Relaxed structures from a DFT study of MoF6 adsorbed on Si0.5Ge0.5(100)-(2×1), with one H on each dimer atom

They can include metastable forms and reference structures, such as a clean host or a free molecule. Learned potentials proposed many of the starting structures, and made any amorphous part.

A slab (F6Ge28H24MoSi28), relaxed in r2SCAN+rVV10 with the first 32 atoms held:
87
Lattice="11.0667 0 0 0 11.0667 0 0 0 32" pbc="T T F"
H 3.598 0.842 5.015
H 9.121 0.841 5.006
H 4.704 1.916 5.021
H 10.257 1.954 5.036
H 0.807 3.582 5.037
H 6.372 3.599 5.017
H 1.93 4.685 5.029
H 7.483 4.721 5.046
H 9.133 6.326 5.044
H 3.584 6.371 5
H 4.724 7.489 5.036
H 10.237 7.505 5.044
H 0.831 9.102 5.049
H 6.342 9.119 5.042
H 1.928 10.234 5.017
H 7.467 10.225 5.018
Ge 2.767 0 5.959
Ge 8.3 0 5.959
Si 0 2.767 5.959
Ge 5.533 2.767 5.959
Ge 2.767 5.533 5.959
Si 8.3 5.533 5.959
Si 0 8.3 5.959
Si 5.533 8.3 5.959
Si 1.383 1.383 7.343
Ge 6.917 1.383 7.343
Si 4.15 4.15 7.343
Ge 9.683 4.15 7.343
Si 1.383 6.917 7.343
Si 6.917 6.917 7.343
Ge 4.15 9.683 7.343
Ge 9.683 9.683 7.343
Si 2.726 2.808 8.684
Si 0.062 5.506 8.702
Ge 5.53 5.533 8.721
Ge 2.752 8.274 8.742
Si 8.262 8.299 8.685
Si 5.542 11.061 8.703
Ge 11.063 0.045 8.764
Ge 8.328 2.74 8.788
Ge 4.12 1.387 9.997
Ge 9.685 6.9 9.976
Si 6.922 4.158 10.062
Si 1.397 9.697 10.056
Ge 6.907 9.688 10.134
Si 9.711 1.402 10.233
Si 1.375 4.131 10.156
Ge 4.161 6.915 10.226
Si 8.293 5.534 11.33
Ge 5.547 2.766 11.392
Ge 0 8.312 11.371
Si 2.764 11.052 11.357
Si 0.024 2.771 11.593
Si 5.516 8.364 11.594
Ge 8.34 11.046 11.628
Ge 2.735 5.5 11.655
Si 7.082 6.991 12.701
Si 1.425 1.259 12.811
Si 4.064 9.772 12.85
Ge 6.824 1.393 12.948
Ge 9.612 4.256 12.87
Si 9.784 9.602 12.902
Ge 4.168 3.995 12.973
Ge 1.283 6.986 12.967
H 6.269 5.987 13.522
Si 4.978 0.43 14.139
Ge 8.804 7.808 14.139
Si 0.493 10.58 14.072
Ge 3.2 2.107 14.161
Ge 7.85 3.212 14.214
Si 10.508 6.06 14.168
Ge 2.26 8.879 14.152
Si 5.862 4.574 14.556
F 5.186 7.418 14.94
H 5.337 0.007 15.521
H 8.292 8.194 15.528
H 0.132 11.014 15.453
H 2.772 2.484 15.582
H 8.346 2.799 15.606
H 10.833 5.654 15.564
H 2.643 8.58 15.604
F 3.53 5.856 15.909
F 5.314 3.953 16.048
Mo 5.257 6.218 16.456
F 7.038 5.814 16.76
F 5.553 7.858 17.242
F 4.769 5.464 18.08

A slab (F6Ge28H24MoSi28), relaxed in r2SCAN+rVV10 with the first 32 atoms held:
87
Lattice="11.0667 0 0 0 11.0667 0 0 0 32" pbc="T T F"
H 3.598 0.842 5.015
H 9.121 0.841 5.006
H 4.704 1.916 5.021
H 10.257 1.954 5.036
H 0.807 3.582 5.037
H 6.372 3.599 5.017
H 1.93 4.685 5.029
H 7.483 4.721 5.046
H 9.133 6.326 5.044
H 3.584 6.371 5
H 4.724 7.489 5.036
H 10.237 7.505 5.044
H 0.831 9.102 5.049
H 6.342 9.119 5.042
H 1.928 10.234 5.017
H 7.467 10.225 5.018
Ge 2.767 0 5.959
Ge 8.3 0 5.959
Si 0 2.767 5.959
Ge 5.533 2.767 5.959
Ge 2.767 5.533 5.959
Si 8.3 5.533 5.959
Si 0 8.3 5.959
Si 5.533 8.3 5.959
Si 1.383 1.383 7.343
Ge 6.917 1.383 7.343
Si 4.15 4.15 7.343
Ge 9.683 4.15 7.343
Si 1.383 6.917 7.343
Si 6.917 6.917 7.343
Ge 4.15 9.683 7.343
Ge 9.683 9.683 7.343
Si 2.723 2.808 8.678
Si 0.054 5.508 8.701
Ge 5.543 5.511 8.715
Ge 2.741 8.306 8.739
Si 8.263 8.301 8.686
Si 5.551 11.046 8.716
Ge 0.007 0.044 8.766
Ge 8.315 2.746 8.79
Ge 4.117 1.383 9.987
Ge 9.668 6.894 9.98
Si 1.367 4.125 10.141
Si 6.908 4.138 10.102
Si 1.412 9.732 10.1
Si 9.707 1.4 10.206
Ge 4.16 6.917 10.155
Ge 6.915 9.667 10.164
Si 2.808 0.029 11.422
Ge 5.491 2.74 11.433
Si 8.288 5.529 11.353
Ge 11.056 8.323 11.357
Si 0.018 2.751 11.568
Ge 2.737 5.534 11.572
Si 5.551 8.248 11.577
Ge 8.354 11.065 11.627
Si 7.003 6.83 12.825
Si 4.104 9.671 12.789
Si 1.432 1.305 12.863
Ge 4.22 4.161 12.946
Ge 9.63 4.228 12.854
Ge 1.285 6.985 12.92
Si 9.793 9.609 12.901
Ge 6.856 1.43 12.965
Si 6.078 5.104 14.134
Si 10.522 6.049 14.126
Ge 8.801 7.788 14.105
Ge 2.272 8.86 14.131
Si 0.509 10.576 14.095
Ge 2.585 2.911 14.235
Ge 7.78 3.338 14.188
Si 5.431 11.004 14.161
H 1.482 3.924 14.629
F 4.25 0.748 14.984
H 6.184 10.246 15.195
H 5.747 5.559 15.511
H 10.853 5.669 15.529
H 8.364 8.158 15.529
H 0.121 10.945 15.483
H 8.205 3.003 15.622
H 2.691 8.514 15.566
F 5.277 2.813 16.044
F 2.183 1.166 16.512
F 3.394 4.228 16.494
Mo 3.584 2.366 16.684
F 4.53 0.978 17.48
F 2.816 2.786 18.293

A slab (F6Ge28H24MoSi28), relaxed in r2SCAN+rVV10 with the first 32 atoms held:
87
Lattice="11.0667 0 0 0 11.0667 0 0 0 32" pbc="T T F"
H 3.598 0.842 5.015
H 9.121 0.841 5.006
H 4.704 1.916 5.021
H 10.257 1.954 5.036
H 0.807 3.582 5.037
H 6.372 3.599 5.017
H 1.93 4.685 5.029
H 7.483 4.721 5.046
H 9.133 6.326 5.044
H 3.584 6.371 5
H 4.724 7.489 5.036
H 10.237 7.505 5.044
H 0.831 9.102 5.049
H 6.342 9.119 5.042
H 1.928 10.234 5.017
H 7.467 10.225 5.018
Ge 2.767 0 5.959
Ge 8.3 0 5.959
Si 0 2.767 5.959
Ge 5.533 2.767 5.959
Ge 2.767 5.533 5.959
Si 8.3 5.533 5.959
Si 0 8.3 5.959
Si 5.533 8.3 5.959
Si 1.383 1.383 7.343
Ge 6.917 1.383 7.343
Si 4.15 4.15 7.343
Ge 9.683 4.15 7.343
Si 1.383 6.917 7.343
Si 6.917 6.917 7.343
Ge 4.15 9.683 7.343
Ge 9.683 9.683 7.343
Si 2.73 2.786 8.685
Si 0.064 5.49 8.677
Ge 5.53 5.539 8.72
Si 8.271 8.299 8.676
Si 5.518 11.06 8.727
Ge 11.063 0.052 8.766
Ge 8.344 2.739 8.788
Ge 2.751 8.295 8.751
Ge 9.659 6.843 9.942
Si 6.929 4.156 10.044
Ge 4.054 1.344 10.066
Si 1.368 4.117 10.117
Si 1.388 9.719 10.081
Ge 6.924 9.685 10.123
Si 9.747 1.426 10.244
Ge 4.163 6.935 10.222
Ge 5.533 2.772 11.345
Si 8.273 5.536 11.349
Ge 11.063 8.253 11.293
Si 2.665 11.046 11.524
Ge 8.324 0.03 11.603
Si 0.074 2.788 11.616
Ge 2.72 5.482 11.587
Si 5.577 8.34 11.594
Si 9.674 9.479 12.729
Ge 9.63 4.254 12.85
Si 6.998 6.866 12.812
Si 4.147 9.771 12.846
Ge 6.847 1.474 12.925
Ge 4.269 4.126 12.904
Ge 1.268 6.952 12.921
Si 1.437 1.379 13.03
F 10.989 10.205 13.471
Si 5.041 0.483 14.111
Si 6.082 5.119 14.083
Ge 8.781 7.783 14.134
Ge 3.37 2.26 14.159
Ge 7.774 3.361 14.161
Si 10.504 6.056 14.163
Ge 2.895 8.252 14.201
F 9.544 1.063 14.458
H 3.926 7.187 14.648
Mo 0.218 0.651 15.121
H 5.404 0.073 15.501
H 5.718 5.533 15.47
H 8.325 8.232 15.524
H 3.087 2.643 15.616
H 8.14 3.057 15.617
H 10.857 5.66 15.555
F 10.672 10.091 15.797
F 0.596 2.195 16.014
F 2.055 10.81 16.183
Si 2.541 9.244 16.316
H 3.781 9.36 17.11
F 1.46 8.537 17.229

A slab (F6Ge28H24MoSi28), relaxed in r2SCAN+rVV10 with the first 32 atoms held:
87
Lattice="11.0667 0 0 0 11.0667 0 0 0 32" pbc="T T F"
H 3.598 0.842 5.015
H 9.121 0.841 5.006
H 4.704 1.916 5.021
H 10.257 1.954 5.036
H 0.807 3.582 5.037
H 6.372 3.599 5.017
H 1.93 4.685 5.029
H 7.483 4.721 5.046
H 9.133 6.326 5.044
H 3.584 6.371 5
H 4.724 7.489 5.036
H 10.237 7.505 5.044
H 0.831 9.102 5.049
H 6.342 9.119 5.042
H 1.928 10.234 5.017
H 7.467 10.225 5.018
Ge 2.767 0 5.959
Ge 8.3 0 5.959
Si 0 2.767 5.959
Ge 5.533 2.767 5.959
Ge 2.767 5.533 5.959
Si 8.3 5.533 5.959
Si 0 8.3 5.959
Si 5.533 8.3 5.959
Si 1.383 1.383 7.343
Ge 6.917 1.383 7.343
Si 4.15 4.15 7.343
Ge 9.683 4.15 7.343
Si 1.383 6.917 7.343
Si 6.917 6.917 7.343
Ge 4.15 9.683 7.343
Ge 9.683 9.683 7.343
Si 2.725 2.808 8.678
Si 0.052 5.513 8.71
Ge 5.531 5.534 8.724
Ge 2.753 8.276 8.749
Si 8.26 8.302 8.692
Si 5.549 11.047 8.722
Ge 11.064 0.045 8.763
Ge 8.331 2.741 8.794
Ge 4.12 1.388 9.989
Ge 9.669 6.902 9.99
Si 1.374 4.132 10.14
Si 6.929 4.163 10.063
Si 1.393 9.699 10.059
Si 9.715 1.398 10.231
Ge 4.158 6.914 10.227
Ge 6.906 9.664 10.171
Ge 5.528 2.783 11.379
Si 8.28 5.544 11.356
Ge 11.059 8.319 11.376
Si 2.768 11.057 11.356
Si 0.04 2.767 11.59
Ge 8.341 11.059 11.649
Ge 2.729 5.49 11.651
Si 5.536 8.302 11.652
Si 1.463 1.288 12.822
Ge 9.632 4.241 12.847
Si 6.992 6.835 12.845
Si 4.077 9.775 12.835
Ge 6.825 1.44 12.934
Si 9.784 9.606 12.918
Ge 4.227 4.076 12.983
Ge 1.285 6.986 12.957
Si 4.989 0.453 14.122
Si 6.076 5.082 14.136
Ge 8.794 7.783 14.131
Ge 2.265 8.889 14.148
Si 0.51 10.599 14.082
Ge 3.253 2.169 14.17
Ge 7.78 3.328 14.17
Si 10.511 6.048 14.157
F 2.759 5.55 15.275
H 5.352 0.025 15.503
H 5.776 5.519 15.523
H 10.81 5.622 15.548
H 0.158 11.022 15.467
H 2.799 2.47 15.598
H 8.203 2.974 15.603
H 8.356 8.159 15.552
H 2.691 8.588 15.585
F 1.448 4.249 17.115
F 4.087 4.23 17.105
F 4.094 6.823 17.118
Mo 2.772 5.535 17.163
F 1.458 6.84 17.151
F 2.788 5.516 19.004

A slab (F6Ge28H24MoSi28), relaxed in r2SCAN+rVV10 with the first 32 atoms held:
87
Lattice="11.0667 0 0 0 11.0667 0 0 0 32" pbc="T T F"
H 3.598 0.842 5.015
H 9.121 0.841 5.006
H 4.704 1.916 5.021
H 10.257 1.954 5.036
H 0.807 3.582 5.037
H 6.372 3.599 5.017
H 1.93 4.685 5.029
H 7.483 4.721 5.046
H 9.133 6.326 5.044
H 3.584 6.371 5
H 4.724 7.489 5.036
H 10.237 7.505 5.044
H 0.831 9.102 5.049
H 6.342 9.119 5.042
H 1.928 10.234 5.017
H 7.467 10.225 5.018
Ge 2.767 0 5.959
Ge 8.3 0 5.959
Si 0 2.767 5.959
Ge 5.533 2.767 5.959
Ge 2.767 5.533 5.959
Si 8.3 5.533 5.959
Si 0 8.3 5.959
Si 5.533 8.3 5.959
Si 1.383 1.383 7.343
Ge 6.917 1.383 7.343
Si 4.15 4.15 7.343
Ge 9.683 4.15 7.343
Si 1.383 6.917 7.343
Si 6.917 6.917 7.343
Ge 4.15 9.683 7.343
Ge 9.683 9.683 7.343
Si 2.727 2.806 8.678
Si 0.05 5.514 8.71
Ge 5.533 5.533 8.724
Ge 2.751 8.278 8.75
Si 8.258 8.304 8.692
Si 5.551 11.046 8.723
Ge 11.062 0.046 8.764
Ge 8.333 2.739 8.794
Ge 4.122 1.386 9.989
Ge 9.667 6.905 9.99
Si 1.368 4.126 10.135
Si 6.931 4.161 10.062
Si 1.39 9.701 10.06
Si 9.71 1.392 10.235
Ge 4.165 6.921 10.222
Ge 6.913 9.671 10.176
Ge 5.543 2.769 11.378
Si 8.28 5.544 11.356
Ge 11.043 8.334 11.379
Si 2.768 11.057 11.355
Si 0.036 2.761 11.589
Ge 2.73 5.49 11.627
Si 5.542 8.307 11.652
Ge 8.341 11.059 11.672
Si 1.46 1.283 12.822
Ge 9.628 4.236 12.845
Si 6.996 6.838 12.845
Si 4.082 9.779 12.833
Ge 1.284 6.988 12.925
Ge 6.828 1.439 12.963
Ge 4.229 4.074 12.952
Si 9.78 9.608 12.952
Si 4.981 0.455 14.134
Si 6.065 5.084 14.123
Si 10.522 6.043 14.143
Ge 8.797 7.77 14.146
Ge 2.27 8.878 14.133
Si 0.521 10.595 14.096
Ge 3.252 2.178 14.156
Ge 7.778 3.339 14.183
F 8.318 0.002 15.286
H 5.297 0.015 15.518
H 5.712 5.509 15.508
H 10.875 5.63 15.53
H 0.224 11.03 15.485
H 2.813 2.529 15.583
H 8.219 3.041 15.616
H 8.346 8.089 15.57
H 2.683 8.525 15.568
F 6.979 1.297 17.132
F 9.617 1.309 17.13
F 6.998 9.775 17.129
Mo 8.309 0.008 17.177
F 9.636 9.782 17.152
F 8.303 0.014 19.018

A slab (F6Ge28H24MoSi28, net moment 2 μB), relaxed in r2SCAN+rVV10 with the first 32 atoms held:
87
Lattice="11.0667 0 0 0 11.0667 0 0 0 32" pbc="T T F"
H 3.598 0.842 5.015
H 9.121 0.841 5.006
H 4.704 1.916 5.021
H 10.257 1.954 5.036
H 0.807 3.582 5.037
H 6.372 3.599 5.017
H 1.93 4.685 5.029
H 7.483 4.721 5.046
H 9.133 6.326 5.044
H 3.584 6.371 5
H 4.724 7.489 5.036
H 10.237 7.505 5.044
H 0.831 9.102 5.049
H 6.342 9.119 5.042
H 1.928 10.234 5.017
H 7.467 10.225 5.018
Ge 2.767 0 5.959
Ge 8.3 0 5.959
Si 0 2.767 5.959
Ge 5.533 2.767 5.959
Ge 2.767 5.533 5.959
Si 8.3 5.533 5.959
Si 0 8.3 5.959
Si 5.533 8.3 5.959
Si 1.383 1.383 7.343
Ge 6.917 1.383 7.343
Si 4.15 4.15 7.343
Ge 9.683 4.15 7.343
Si 1.383 6.917 7.343
Si 6.917 6.917 7.343
Ge 4.15 9.683 7.343
Ge 9.683 9.683 7.343
Si 2.729 2.787 8.687
Si 0.064 5.487 8.68
Ge 5.528 5.541 8.72
Si 8.271 8.298 8.675
Si 5.518 11.061 8.721
Ge 11.064 0.052 8.766
Ge 8.345 2.74 8.79
Ge 2.751 8.294 8.751
Ge 9.661 6.843 9.942
Si 6.93 4.16 10.043
Ge 4.062 1.347 10.06
Si 1.37 4.117 10.126
Si 1.387 9.717 10.08
Ge 6.916 9.683 10.115
Si 9.748 1.421 10.249
Ge 4.16 6.936 10.225
Ge 5.529 2.782 11.344
Si 8.275 5.537 11.35
Ge 11.06 8.255 11.294
Si 2.68 11.041 11.508
Ge 8.305 0.032 11.592
Si 0.069 2.79 11.628
Ge 2.714 5.492 11.597
Si 5.574 8.344 11.595
Si 9.63 9.46 12.708
Si 6.992 6.864 12.809
Ge 6.844 1.487 12.918
Ge 4.272 4.139 12.907
Ge 9.627 4.26 12.861
Ge 1.262 6.965 12.934
Si 4.149 9.774 12.853
Si 1.494 1.406 13.001
F 10.906 10.21 13.48
Si 5.046 0.499 14.111
Si 6.079 5.128 14.085
Ge 8.767 7.777 14.135
Ge 3.383 2.284 14.17
Ge 7.767 3.369 14.166
Si 10.499 6.062 14.172
Ge 2.889 8.26 14.219
F 9.584 1.166 14.444
H 3.929 7.196 14.644
Mo 0.203 0.591 15.095
H 5.432 0.099 15.495
H 5.713 5.548 15.468
H 8.316 8.25 15.518
H 3.032 2.653 15.615
H 8.126 3.06 15.622
H 10.848 5.669 15.565
F 10.959 9.961 15.885
F 2.191 10.92 16.063
F 0.432 2.018 16.271
Si 2.667 9.363 16.299
H 3.995 9.529 16.921
F 1.734 8.721 17.399
